Relaxed structures from a DFT study of the reaction PH2* → PH* + H* (decomposition of an adsorbed fragment; the group's H moves to a surface Si atom that is two bonds from its site, and its P atom bonds to a surface Si atom that is two bonds from its site) at the two atoms of one dimer (Si-PH2 and Ge-H) on otherwise clean Si(001)-2×1

They can include metastable forms and reference structures, such as a clean host or a free molecule. Learned potentials proposed many of the starting structures, and made any amorphous part.

A slab (GeH35PSi111), relaxed in r2SCAN+rVV10 with the first 64 atoms held:
148
Lattice="15.3748 0 0 0 15.3748 0 0 0 25" pbc="T T F"
H 1.922 0.789 6
H 5.766 0.789 6
H 9.609 0.789 6
H 13.453 0.789 6
H 1.922 3.055 6
H 5.766 3.055 6
H 9.609 3.055 6
H 13.453 3.055 6
H 1.922 4.633 6
H 5.766 4.633 6
H 9.609 4.633 6
H 13.453 4.633 6
H 1.922 6.899 6
H 5.766 6.899 6
H 9.609 6.899 6
H 13.453 6.899 6
H 1.922 8.476 6
H 5.766 8.476 6
H 9.609 8.476 6
H 13.453 8.476 6
H 1.922 10.742 6
H 5.766 10.742 6
H 9.609 10.742 6
H 13.453 10.742 6
H 1.922 12.32 6
H 5.766 12.32 6
H 9.609 12.32 6
H 13.453 12.32 6
H 1.922 14.586 6
H 5.766 14.586 6
H 9.609 14.586 6
H 13.453 14.586 6
Si 1.922 1.922 6.968
Si 5.766 1.922 6.968
Si 9.609 1.922 6.968
Si 13.453 1.922 6.968
Si 1.922 5.766 6.968
Si 5.766 5.766 6.968
Si 9.609 5.766 6.968
Si 13.453 5.766 6.968
Si 1.922 9.609 6.968
Si 5.766 9.609 6.968
Si 9.609 9.609 6.968
Si 13.453 9.609 6.968
Si 1.922 13.453 6.968
Si 5.766 13.453 6.968
Si 9.609 13.453 6.968
Si 13.453 13.453 6.968
Si 0 1.922 8.327
Si 3.844 1.922 8.327
Si 7.687 1.922 8.327
Si 11.531 1.922 8.327
Si 0 5.766 8.327
Si 3.844 5.766 8.327
Si 7.687 5.766 8.327
Si 11.531 5.766 8.327
Si 0 9.609 8.327
Si 3.844 9.609 8.327
Si 7.687 9.609 8.327
Si 11.531 9.609 8.327
Si 0 13.453 8.327
Si 3.844 13.453 8.327
Si 7.687 13.453 8.327
Si 11.531 13.453 8.327
Si 3.861 0 9.687
Si 7.623 0 9.682
Si 11.545 0 9.686
Si 15.311 0 9.681
Si 3.904 3.842 9.679
Si 7.673 3.842 9.685
Si 11.588 3.844 9.688
Si 15.355 3.843 9.685
Si 3.86 7.687 9.685
Si 7.632 7.687 9.68
Si 11.558 7.687 9.679
Si 15.31 7.687 9.683
Si 3.904 11.533 9.679
Si 7.673 11.533 9.686
Si 11.588 11.53 9.687
Si 15.354 11.532 9.685
Si 1.89 0 10.941
Si 9.575 0 10.943
Si 1.951 3.843 10.938
Si 1.891 7.687 10.941
Si 9.592 7.688 10.929
Si 1.951 11.532 10.938
Si 9.633 3.848 10.955
Si 9.634 11.527 10.956
Si 5.739 0 11.144
Si 13.426 0 11.141
Si 5.791 3.835 11.132
Si 13.479 3.844 11.143
Si 5.743 7.687 11.134
Si 13.429 7.687 11.147
Si 5.79 11.539 11.132
Si 13.478 11.529 11.144
Si 1.925 1.923 12.267
Si 9.607 1.919 12.276
Si 1.923 5.764 12.267
Si 9.647 5.778 12.261
Si 1.923 9.611 12.266
Si 9.644 9.597 12.262
Si 1.924 13.452 12.267
Si 9.607 13.457 12.277
Si 13.456 1.919 12.55
Si 5.756 5.758 12.531
Si 5.754 9.616 12.531
Si 13.456 13.455 12.55
Si 5.77 1.922 12.555
Si 13.447 5.761 12.556
Si 13.446 9.612 12.557
Si 5.769 13.453 12.554
Si 0.11 1.814 13.803
Si 7.795 1.806 13.819
Si 3.739 2.03 13.803
Si 11.429 2.015 13.806
Si 3.74 5.654 13.802
Si 11.414 5.687 13.798
Si 7.798 5.804 13.75
Si 0.106 5.869 13.799
Si 0.105 9.503 13.8
Si 7.794 9.571 13.751
Si 3.738 9.721 13.801
Si 11.412 9.682 13.798
Si 3.739 13.345 13.803
Si 11.43 13.361 13.807
Si 0.11 13.558 13.804
Si 7.793 13.572 13.819
Si 2.857 0 14.539
Si 10.533 0 14.547
Si 0.995 3.843 14.537
Si 8.724 3.812 14.542
Si 2.86 7.687 14.53
Si 0.995 11.529 14.538
Si 8.72 11.564 14.535
Si 8.429 7.687 15.021
Ge 10.875 7.684 15.015
Si 10.936 3.848 15.232
Si 10.931 11.525 15.227
Si 0.633 -0.001 15.261
Si 8.307 0.001 15.286
Si 3.22 3.842 15.266
Si 0.637 7.686 15.251
Si 3.221 11.533 15.267
H 11.375 7.686 16.467
H 6.246 7.828 16.706
P 7.572 7.507 17.112
H 7.874 8.847 17.477

A slab (GeH35PSi111), relaxed in r2SCAN+rVV10 with the first 64 atoms held:
148
Lattice="15.3748 0 0 0 15.3748 0 0 0 25" pbc="T T F"
H 1.922 0.789 6
H 5.766 0.789 6
H 9.609 0.789 6
H 13.453 0.789 6
H 1.922 3.055 6
H 5.766 3.055 6
H 9.609 3.055 6
H 13.453 3.055 6
H 1.922 4.633 6
H 5.766 4.633 6
H 9.609 4.633 6
H 13.453 4.633 6
H 1.922 6.899 6
H 5.766 6.899 6
H 9.609 6.899 6
H 13.453 6.899 6
H 1.922 8.476 6
H 5.766 8.476 6
H 9.609 8.476 6
H 13.453 8.476 6
H 1.922 10.742 6
H 5.766 10.742 6
H 9.609 10.742 6
H 13.453 10.742 6
H 1.922 12.32 6
H 5.766 12.32 6
H 9.609 12.32 6
H 13.453 12.32 6
H 1.922 14.586 6
H 5.766 14.586 6
H 9.609 14.586 6
H 13.453 14.586 6
Si 1.922 1.922 6.968
Si 5.766 1.922 6.968
Si 9.609 1.922 6.968
Si 13.453 1.922 6.968
Si 1.922 5.766 6.968
Si 5.766 5.766 6.968
Si 9.609 5.766 6.968
Si 13.453 5.766 6.968
Si 1.922 9.609 6.968
Si 5.766 9.609 6.968
Si 9.609 9.609 6.968
Si 13.453 9.609 6.968
Si 1.922 13.453 6.968
Si 5.766 13.453 6.968
Si 9.609 13.453 6.968
Si 13.453 13.453 6.968
Si 0 1.922 8.327
Si 3.844 1.922 8.327
Si 7.687 1.922 8.327
Si 11.531 1.922 8.327
Si 0 5.766 8.327
Si 3.844 5.766 8.327
Si 7.687 5.766 8.327
Si 11.531 5.766 8.327
Si 0 9.609 8.327
Si 3.844 9.609 8.327
Si 7.687 9.609 8.327
Si 11.531 9.609 8.327
Si 0 13.453 8.327
Si 3.844 13.453 8.327
Si 7.687 13.453 8.327
Si 11.531 13.453 8.327
Si 3.909 0 9.681
Si 7.674 0 9.686
Si 11.596 0 9.682
Si 15.358 0 9.687
Si 3.864 3.843 9.685
Si 7.631 3.844 9.687
Si 11.545 3.842 9.687
Si 15.314 3.842 9.68
Si 3.907 7.687 9.681
Si 7.662 7.687 9.679
Si 11.589 7.687 9.678
Si 15.358 7.687 9.686
Si 3.863 11.532 9.685
Si 7.631 11.531 9.687
Si 11.546 11.533 9.686
Si 15.314 11.533 9.68
Si 1.954 0 10.941
Si 9.644 -0.001 10.943
Si 1.893 3.843 10.939
Si 1.953 7.687 10.941
Si 9.631 7.688 10.927
Si 1.892 11.531 10.939
Si 9.584 3.846 10.958
Si 9.584 11.527 10.956
Si 5.794 0 11.14
Si 13.48 0 11.146
Si 5.74 3.845 11.142
Si 13.427 3.835 11.134
Si 5.788 7.688 11.142
Si 13.475 7.687 11.136
Si 5.739 11.531 11.141
Si 13.427 11.54 11.134
Si 1.922 1.922 12.267
Si 9.61 1.916 12.279
Si 1.924 5.764 12.267
Si 9.582 5.779 12.26
Si 1.923 9.61 12.267
Si 9.579 9.596 12.261
Si 1.921 13.452 12.267
Si 9.609 13.455 12.277
Si 5.763 1.921 12.549
Si 13.465 5.758 12.535
Si 5.771 9.612 12.548
Si 13.464 9.616 12.534
Si 5.763 13.455 12.549
Si 13.449 1.921 12.557
Si 5.773 5.764 12.551
Si 13.449 13.454 12.557
Si 3.736 1.816 13.803
Si 11.424 1.796 13.822
Si 0.107 2.028 13.803
Si 7.787 2.02 13.809
Si 0.109 5.653 13.802
Si 7.808 5.714 13.79
Si 11.424 5.784 13.755
Si 3.742 5.872 13.8
Si 3.742 9.505 13.798
Si 11.423 9.589 13.755
Si 0.107 9.72 13.801
Si 7.803 9.662 13.79
Si 0.106 13.345 13.804
Si 7.787 13.355 13.807
Si 3.736 13.562 13.803
Si 11.423 13.578 13.82
Si 0.992 -0.001 14.537
Si 2.854 3.846 14.538
Si 10.492 3.799 14.538
Si 0.986 7.687 14.531
Si 2.854 11.531 14.536
Si 10.492 11.575 14.535
Si 8.678 0.001 14.553
Si 8.284 7.688 14.994
Ge 10.73 7.687 15.048
Si 8.281 3.863 15.225
Si 8.28 11.512 15.224
Si 3.216 0.001 15.263
Si 10.904 -0.001 15.29
Si 0.629 3.842 15.266
Si 3.21 7.689 15.252
Si 0.63 11.532 15.264
H 11.328 7.689 16.46
H 6.152 7.564 16.712
P 7.517 7.538 17.122
H 7.564 8.944 17.341

A slab (GeH35PSi111), relaxed in r2SCAN+rVV10 with the first 64 atoms held:
148
Lattice="15.3748 0 0 0 15.3748 0 0 0 25" pbc="T T F"
H 1.922 0.789 6
H 5.766 0.789 6
H 9.609 0.789 6
H 13.453 0.789 6
H 1.922 3.055 6
H 5.766 3.055 6
H 9.609 3.055 6
H 13.453 3.055 6
H 1.922 4.633 6
H 5.766 4.633 6
H 9.609 4.633 6
H 13.453 4.633 6
H 1.922 6.899 6
H 5.766 6.899 6
H 9.609 6.899 6
H 13.453 6.899 6
H 1.922 8.476 6
H 5.766 8.476 6
H 9.609 8.476 6
H 13.453 8.476 6
H 1.922 10.742 6
H 5.766 10.742 6
H 9.609 10.742 6
H 13.453 10.742 6
H 1.922 12.32 6
H 5.766 12.32 6
H 9.609 12.32 6
H 13.453 12.32 6
H 1.922 14.586 6
H 5.766 14.586 6
H 9.609 14.586 6
H 13.453 14.586 6
Si 1.922 1.922 6.968
Si 5.766 1.922 6.968
Si 9.609 1.922 6.968
Si 13.453 1.922 6.968
Si 1.922 5.766 6.968
Si 5.766 5.766 6.968
Si 9.609 5.766 6.968
Si 13.453 5.766 6.968
Si 1.922 9.609 6.968
Si 5.766 9.609 6.968
Si 9.609 9.609 6.968
Si 13.453 9.609 6.968
Si 1.922 13.453 6.968
Si 5.766 13.453 6.968
Si 9.609 13.453 6.968
Si 13.453 13.453 6.968
Si 0 1.922 8.327
Si 3.844 1.922 8.327
Si 7.687 1.922 8.327
Si 11.531 1.922 8.327
Si 0 5.766 8.327
Si 3.844 5.766 8.327
Si 7.687 5.766 8.327
Si 11.531 5.766 8.327
Si 0 9.609 8.327
Si 3.844 9.609 8.327
Si 7.687 9.609 8.327
Si 11.531 9.609 8.327
Si 0 13.453 8.327
Si 3.844 13.453 8.327
Si 7.687 13.453 8.327
Si 11.531 13.453 8.327
Si 15.334 0 9.694
Si 3.876 3.846 9.702
Si 7.647 3.847 9.705
Si 15.313 3.845 9.681
Si 11.539 3.854 9.703
Si 3.886 7.679 9.663
Si 7.657 7.685 9.667
Si 11.601 7.669 9.669
Si 15.351 7.683 9.688
Si 3.87 11.541 9.678
Si 7.647 11.537 9.68
Si 11.593 11.546 9.653
Si 15.338 11.534 9.67
Si 3.896 15.371 9.686
Si 7.649 15.37 9.69
Si 11.541 15.365 9.715
Si 1.937 0.002 10.94
Si 1.893 3.843 10.941
Si 9.633 7.641 10.893
Si 1.948 7.685 10.94
Si 1.908 11.532 10.94
Si 9.64 11.575 10.889
Si 9.587 3.871 11.01
Si 9.573 15.339 11.009
Si 13.43 3.849 11.144
Si 5.765 7.669 11.097
Si 13.473 7.672 11.148
Si 13.462 11.537 11.113
Si 5.748 11.562 11.125
Si 13.444 0.002 11.159
Si 5.766 3.848 11.174
Si 5.778 15.364 11.153
Si 9.749 9.61 12.069
Si 1.912 1.922 12.27
Si 9.582 1.916 12.301
Si 1.911 5.765 12.269
Si 1.95 9.608 12.264
Si 1.916 13.454 12.266
Si 9.582 5.814 12.354
Si 5.739 9.606 12.443
Si 9.542 13.397 12.351
Si 13.504 9.62 12.509
Si 13.454 13.437 12.547
Si 5.762 1.908 12.566
Si 13.435 1.932 12.563
Si 5.763 5.794 12.573
Si 13.428 5.757 12.578
Si 5.78 13.45 12.594
Si 7.883 9.623 13.381
Si 11.459 9.631 13.68
Si 3.727 1.811 13.805
Si 7.778 1.814 13.841
Si 0.095 2.03 13.806
Si 11.404 2.017 13.824
Si 0.097 5.654 13.81
Si 11.389 5.718 13.843
Si 3.726 5.882 13.801
Si 3.771 9.504 13.799
Si 0.133 9.714 13.789
Si 0.105 13.335 13.805
Si 11.422 13.384 13.802
Si 3.73 13.569 13.799
Si 7.741 5.928 13.93
Si 7.77 13.41 13.947
Si 2.856 3.846 14.539
Si 0.996 7.682 14.535
Si 2.869 11.531 14.528
Si 0.975 15.372 14.537
Si 10.497 0.001 14.566
Si 8.656 3.862 14.592
Ge 10.839 7.747 15.004
Si 8.411 8.019 14.967
Si 8.371 11.263 14.95
Si 10.766 11.453 14.978
Si 10.873 3.857 15.223
Si 3.197 0 15.264
Si 0.633 3.841 15.262
Si 3.224 7.694 15.262
Si 0.646 11.52 15.259
Si 8.296 15.342 15.261
H 6.426 9.617 16.215
H 11.374 7.851 16.44
H 11.316 11.403 16.364
P 7.797 9.631 16.622

A slab (GeH35PSi111), relaxed in r2SCAN+rVV10 with the first 64 atoms held:
148
Lattice="15.3748 0 0 0 15.3748 0 0 0 25" pbc="T T F"
H 1.922 0.789 6
H 5.766 0.789 6
H 9.609 0.789 6
H 13.453 0.789 6
H 1.922 3.055 6
H 5.766 3.055 6
H 9.609 3.055 6
H 13.453 3.055 6
H 1.922 4.633 6
H 5.766 4.633 6
H 9.609 4.633 6
H 13.453 4.633 6
H 1.922 6.899 6
H 5.766 6.899 6
H 9.609 6.899 6
H 13.453 6.899 6
H 1.922 8.476 6
H 5.766 8.476 6
H 9.609 8.476 6
H 13.453 8.476 6
H 1.922 10.742 6
H 5.766 10.742 6
H 9.609 10.742 6
H 13.453 10.742 6
H 1.922 12.32 6
H 5.766 12.32 6
H 9.609 12.32 6
H 13.453 12.32 6
H 1.922 14.586 6
H 5.766 14.586 6
H 9.609 14.586 6
H 13.453 14.586 6
Si 1.922 1.922 6.968
Si 5.766 1.922 6.968
Si 9.609 1.922 6.968
Si 13.453 1.922 6.968
Si 1.922 5.766 6.968
Si 5.766 5.766 6.968
Si 9.609 5.766 6.968
Si 13.453 5.766 6.968
Si 1.922 9.609 6.968
Si 5.766 9.609 6.968
Si 9.609 9.609 6.968
Si 13.453 9.609 6.968
Si 1.922 13.453 6.968
Si 5.766 13.453 6.968
Si 9.609 13.453 6.968
Si 13.453 13.453 6.968
Si 0 1.922 8.327
Si 3.844 1.922 8.327
Si 7.687 1.922 8.327
Si 11.531 1.922 8.327
Si 0 5.766 8.327
Si 3.844 5.766 8.327
Si 7.687 5.766 8.327
Si 11.531 5.766 8.327
Si 0 9.609 8.327
Si 3.844 9.609 8.327
Si 7.687 9.609 8.327
Si 11.531 9.609 8.327
Si 0 13.453 8.327
Si 3.844 13.453 8.327
Si 7.687 13.453 8.327
Si 11.531 13.453 8.327
Si 3.904 0.001 9.685
Si 7.667 0.01 9.702
Si 11.543 0.011 9.724
Si 3.868 3.834 9.672
Si 7.641 3.837 9.676
Si 11.589 3.828 9.652
Si 15.342 3.839 9.666
Si 3.886 7.696 9.66
Si 7.657 7.69 9.667
Si 11.599 7.705 9.669
Si 15.357 7.692 9.683
Si 3.876 11.528 9.702
Si 7.647 11.531 9.709
Si 11.533 11.522 9.706
Si 15.312 11.53 9.681
Si 15.344 15.372 9.691
Si 1.91 3.841 10.938
Si 9.633 3.805 10.887
Si 1.949 7.692 10.94
Si 9.635 7.767 10.897
Si 1.892 11.531 10.941
Si 1.945 15.367 10.939
Si 9.591 0.029 11.049
Si 9.584 11.519 11.02
Si 5.74 3.811 11.119
Si 13.461 3.831 11.102
Si 5.76 7.719 11.093
Si 13.48 7.709 11.134
Si 13.428 11.523 11.14
Si 5.761 11.525 11.177
Si 5.785 15.37 11.155
Si 13.456 15.353 11.152
Si 9.709 5.78 12.047
Si 1.923 1.919 12.259
Si 1.945 5.765 12.259
Si 1.91 9.61 12.272
Si 1.915 13.45 12.274
Si 9.538 2.017 12.394
Si 5.712 5.775 12.425
Si 9.564 9.579 12.364
Si 9.577 13.452 12.352
Si 13.496 1.923 12.523
Si 13.527 5.753 12.481
Si 5.763 1.918 12.578
Si 5.775 9.583 12.581
Si 13.422 9.613 12.569
Si 13.434 13.432 12.569
Si 5.776 13.457 12.58
Si 7.845 5.773 13.373
Si 11.478 5.782 13.63
Si 3.726 1.803 13.801
Si 11.507 1.872 13.836
Si 0.125 2.029 13.804
Si 0.136 5.655 13.789
Si 3.759 5.875 13.798
Si 3.73 9.498 13.797
Si 0.089 9.719 13.806
Si 11.387 9.666 13.823
Si 0.096 13.331 13.809
Si 3.733 13.557 13.805
Si 7.758 9.518 13.929
Si 11.421 13.289 13.852
Si 7.787 13.461 13.86
Si 7.728 1.939 13.951
Si 2.865 3.844 14.524
Si 10.593 3.853 14.527
Si 0.992 7.694 14.53
Si 2.854 11.527 14.542
Si 0.981 15.36 14.538
Si 10.495 15.296 14.588
Si 8.268 4.1 14.933
Si 8.376 7.389 14.943
Ge 10.805 7.632 14.988
Si 8.42 11.502 15.065
Si 10.841 11.476 15.241
Si 8.276 15.372 15.199
Si 0.642 3.848 15.262
Si 3.217 7.686 15.259
Si 0.629 11.523 15.268
Si 3.201 15.369 15.264
H 6.465 5.747 16.304
H 11.355 7.491 16.415
H 7.811 11.534 16.427
P 7.86 5.756 16.619

A slab (GeH35PSi111), relaxed in r2SCAN+rVV10 with the first 64 atoms held:
148
Lattice="15.3748 0 0 0 15.3748 0 0 0 25" pbc="T T F"
H 1.922 0.789 6
H 5.766 0.789 6
H 9.609 0.789 6
H 13.453 0.789 6
H 1.922 3.055 6
H 5.766 3.055 6
H 9.609 3.055 6
H 13.453 3.055 6
H 1.922 4.633 6
H 5.766 4.633 6
H 9.609 4.633 6
H 13.453 4.633 6
H 1.922 6.899 6
H 5.766 6.899 6
H 9.609 6.899 6
H 13.453 6.899 6
H 1.922 8.476 6
H 5.766 8.476 6
H 9.609 8.476 6
H 13.453 8.476 6
H 1.922 10.742 6
H 5.766 10.742 6
H 9.609 10.742 6
H 13.453 10.742 6
H 1.922 12.32 6
H 5.766 12.32 6
H 9.609 12.32 6
H 13.453 12.32 6
H 1.922 14.586 6
H 5.766 14.586 6
H 9.609 14.586 6
H 13.453 14.586 6
Si 1.922 1.922 6.968
Si 5.766 1.922 6.968
Si 9.609 1.922 6.968
Si 13.453 1.922 6.968
Si 1.922 5.766 6.968
Si 5.766 5.766 6.968
Si 9.609 5.766 6.968
Si 13.453 5.766 6.968
Si 1.922 9.609 6.968
Si 5.766 9.609 6.968
Si 9.609 9.609 6.968
Si 13.453 9.609 6.968
Si 1.922 13.453 6.968
Si 5.766 13.453 6.968
Si 9.609 13.453 6.968
Si 13.453 13.453 6.968
Si 0 1.922 8.327
Si 3.844 1.922 8.327
Si 7.687 1.922 8.327
Si 11.531 1.922 8.327
Si 0 5.766 8.327
Si 3.844 5.766 8.327
Si 7.687 5.766 8.327
Si 11.531 5.766 8.327
Si 0 9.609 8.327
Si 3.844 9.609 8.327
Si 7.687 9.609 8.327
Si 11.531 9.609 8.327
Si 0 13.453 8.327
Si 3.844 13.453 8.327
Si 7.687 13.453 8.327
Si 11.531 13.453 8.327
Si 3.9 0.004 9.686
Si 7.656 0.004 9.695
Si 11.536 0.009 9.72
Si 15.339 0.001 9.692
Si 3.871 3.834 9.676
Si 7.652 3.838 9.684
Si 11.591 3.829 9.655
Si 15.337 3.841 9.671
Si 3.889 7.696 9.661
Si 7.663 7.693 9.672
Si 11.6 7.706 9.67
Si 15.357 7.69 9.685
Si 3.875 11.528 9.699
Si 7.639 11.528 9.7
Si 11.532 11.52 9.701
Si 15.314 11.53 9.678
Si 1.94 0 10.94
Si 1.909 3.843 10.938
Si 9.643 3.797 10.9
Si 1.951 7.69 10.939
Si 9.641 7.74 10.908
Si 1.892 11.532 10.939
Si 9.574 0.026 11.031
Si 9.577 11.498 11.003
Si 5.747 3.813 11.123
Si 13.46 3.838 11.114
Si 5.764 7.711 11.095
Si 13.479 7.696 11.137
Si 13.427 11.526 11.133
Si 5.781 0.009 11.155
Si 13.448 0.004 11.15
Si 5.758 11.527 11.172
Si 9.747 5.765 12.075
Si 1.918 1.922 12.266
Si 1.951 5.766 12.263
Si 1.91 9.611 12.266
Si 9.553 13.436 12.306
Si 1.913 13.453 12.268
Si 9.542 1.98 12.374
Si 5.734 5.773 12.436
Si 9.553 9.571 12.359
Si 13.46 1.938 12.548
Si 13.506 5.755 12.51
Si 13.452 13.446 12.543
Si 5.779 1.926 12.593
Si 5.765 9.582 12.572
Si 13.443 9.613 12.555
Si 5.764 13.465 12.567
Si 7.873 5.764 13.378
Si 11.463 5.747 13.684
Si 3.731 1.809 13.799
Si 0.11 2.041 13.805
Si 11.439 1.989 13.821
Si 0.135 5.656 13.789
Si 3.771 5.874 13.797
Si 3.726 9.498 13.796
Si 11.406 9.607 13.803
Si 0.098 9.718 13.806
Si 0.098 13.343 13.804
Si 11.419 13.408 13.785
Si 7.778 13.493 13.84
Si 3.727 13.564 13.802
Si 7.743 9.498 13.925
Si 7.76 1.979 13.958
Si 0.977 0.002 14.535
Si 2.87 3.847 14.529
Si 0.997 7.69 14.532
Si 2.852 11.531 14.537
Si 10.478 0.015 14.573
Si 10.734 3.92 14.925
Si 8.35 4.126 14.951
Si 8.371 7.385 14.955
Ge 10.804 7.62 15.004
Si 8.333 11.515 15.038
Si 10.732 11.516 14.975
Si 8.274 0.012 15.207
Si 3.198 0 15.261
Si 0.647 3.854 15.264
Si 3.223 7.685 15.257
Si 0.628 11.531 15.261
H 6.411 5.77 16.219
H 11.356 7.552 16.435
H 7.856 11.551 16.451
P 7.785 5.765 16.614

A slab (GeH35PSi111), relaxed in r2SCAN+rVV10 with the first 64 atoms held:
148
Lattice="15.3748 0 0 0 15.3748 0 0 0 25" pbc="T T F"
H 1.922 0.789 6
H 5.766 0.789 6
H 9.609 0.789 6
H 13.453 0.789 6
H 1.922 3.055 6
H 5.766 3.055 6
H 9.609 3.055 6
H 13.453 3.055 6
H 1.922 4.633 6
H 5.766 4.633 6
H 9.609 4.633 6
H 13.453 4.633 6
H 1.922 6.899 6
H 5.766 6.899 6
H 9.609 6.899 6
H 13.453 6.899 6
H 1.922 8.476 6
H 5.766 8.476 6
H 9.609 8.476 6
H 13.453 8.476 6
H 1.922 10.742 6
H 5.766 10.742 6
H 9.609 10.742 6
H 13.453 10.742 6
H 1.922 12.32 6
H 5.766 12.32 6
H 9.609 12.32 6
H 13.453 12.32 6
H 1.922 14.586 6
H 5.766 14.586 6
H 9.609 14.586 6
H 13.453 14.586 6
Si 1.922 1.922 6.968
Si 5.766 1.922 6.968
Si 9.609 1.922 6.968
Si 13.453 1.922 6.968
Si 1.922 5.766 6.968
Si 5.766 5.766 6.968
Si 9.609 5.766 6.968
Si 13.453 5.766 6.968
Si 1.922 9.609 6.968
Si 5.766 9.609 6.968
Si 9.609 9.609 6.968
Si 13.453 9.609 6.968
Si 1.922 13.453 6.968
Si 5.766 13.453 6.968
Si 9.609 13.453 6.968
Si 13.453 13.453 6.968
Si 0 1.922 8.327
Si 3.844 1.922 8.327
Si 7.687 1.922 8.327
Si 11.531 1.922 8.327
Si 0 5.766 8.327
Si 3.844 5.766 8.327
Si 7.687 5.766 8.327
Si 11.531 5.766 8.327
Si 0 9.609 8.327
Si 3.844 9.609 8.327
Si 7.687 9.609 8.327
Si 11.531 9.609 8.327
Si 0 13.453 8.327
Si 3.844 13.453 8.327
Si 7.687 13.453 8.327
Si 11.531 13.453 8.327
Si 3.894 0.006 9.685
Si 7.652 0.001 9.697
Si 11.532 0.004 9.728
Si 15.333 0.005 9.691
Si 3.87 3.835 9.68
Si 7.658 3.834 9.69
Si 11.596 3.827 9.658
Si 15.335 3.841 9.673
Si 3.885 7.694 9.659
Si 7.662 7.694 9.671
Si 11.606 7.709 9.671
Si 15.353 7.689 9.686
Si 3.87 11.529 9.694
Si 7.635 11.528 9.694
Si 11.54 11.523 9.695
Si 15.317 11.53 9.674
Si 1.935 0.006 10.938
Si 1.907 3.844 10.942
Si 9.652 3.781 10.906
Si 1.949 7.686 10.939
Si 9.64 7.716 10.9
Si 1.894 11.532 10.938
Si 9.561 0.029 11.042
Si 9.577 11.496 10.985
Si 5.749 3.816 11.124
Si 13.464 3.843 11.122
Si 5.763 7.695 11.089
Si 13.479 7.685 11.144
Si 13.435 11.529 11.129
Si 5.775 0.029 11.152
Si 13.448 0.025 11.157
Si 5.754 11.529 11.162
Si 9.773 5.753 12.078
Si 1.919 1.923 12.271
Si 1.949 5.767 12.271
Si 1.912 9.609 12.262
Si 9.582 9.574 12.336
Si 9.589 13.413 12.315
Si 1.911 13.456 12.26
Si 9.566 1.962 12.402
Si 5.75 5.768 12.449
Si 13.476 5.753 12.533
Si 5.741 9.58 12.546
Si 13.456 9.613 12.545
Si 5.729 13.474 12.543
Si 13.473 13.456 12.527
Si 5.79 1.94 12.603
Si 13.44 1.953 12.57
Si 7.899 5.742 13.376
Si 11.437 5.66 13.724
Si 3.736 1.816 13.8
Si 0.103 2.05 13.808
Si 0.123 5.656 13.791
Si 3.776 5.874 13.799
Si 3.721 9.493 13.799
Si 11.424 9.603 13.794
Si 0.105 9.715 13.803
Si 0.107 13.352 13.801
Si 11.455 13.458 13.777
Si 3.713 13.574 13.804
Si 7.719 13.577 13.843
Si 11.441 2.119 13.882
Si 7.719 9.436 13.881
Si 7.776 2.047 13.962
Si 0.977 0.016 14.537
Si 2.872 3.851 14.534
Si 0.996 7.683 14.533
Si 2.854 11.532 14.532
Si 10.568 0.097 14.561
Si 8.459 11.53 14.628
Si 8.498 4.152 14.971
Si 8.41 7.363 14.951
Ge 10.839 7.604 14.985
Si 10.825 11.545 14.988
Si 8.337 0.068 15.18
Si 3.199 0.011 15.266
Si 0.649 3.859 15.265
Si 10.902 3.96 15.277
Si 3.224 7.682 15.262
Si 0.631 11.533 15.255
H 6.42 5.764 16.132
H 11.364 7.578 16.428
H 11.177 11.537 16.436
P 7.769 5.775 16.606
